Relaxed point defects in HgAuZn2As2Br2 (Pmma)

Each is one defect in a periodic cell, named by the atoms that it adds and removes. Nearby atoms may have rearranged, and its site needn't be the most stable one. Unless it was free, the lattice is the bulk crystal's, which may come from another functional.

One Br vacancy (As12Au6Br11Hg6Zn12), relaxed in r2SCAN:
47
Lattice="0 0 10.5757 11.1581 0 0 0 11.2958 0" pbc="T T T"
Hg 0.024 0.008 0.023
Hg 5.555 0.008 0.023
Hg 0.024 3.758 0.023
Hg 5.555 3.758 0.023
Hg 5.58 7.531 -0.001
Hg 11.157 7.531 -0.001
Br 8.369 1.883 1.031
Br 8.369 5.64 1.024
Br 8.369 9.421 1.024
As 0.393 0.012 2.529
As 5.186 0.012 2.529
As 0.393 3.754 2.529
As 5.186 3.754 2.529
As 0.395 7.531 2.502
As 5.184 7.531 2.502
Au 2.79 0.042 2.687
Au 2.79 3.723 2.687
Au 2.79 7.531 2.665
Zn 6.688 1.883 2.929
Zn 10.049 1.883 2.929
Zn 6.672 5.653 2.917
Zn 10.065 5.653 2.917
Zn 6.672 9.408 2.917
Zn 10.065 9.408 2.917
Br 8.369 1.883 4.715
Br 8.369 5.644 4.687
Br 8.369 9.417 4.687
Br 2.79 5.658 5.844
Br 2.79 9.403 5.844
Br 2.79 1.883 6.168
Zn 0.713 1.883 7.427
Zn 4.866 1.883 7.427
Zn 1.122 5.692 7.623
Zn 4.457 5.692 7.623
Zn 1.122 9.369 7.623
Zn 4.457 9.369 7.623
Au 8.369 7.531 7.879
Au 8.369 3.934 7.964
Au 8.369 11.127 7.964
As 5.974 3.873 8.099
As 10.764 3.873 8.099
As 5.974 7.531 8.068
As 10.763 7.531 8.068
As 5.974 11.188 8.099
As 10.764 11.188 8.099
Br 2.79 5.58 9.536
Br 2.79 9.481 9.536
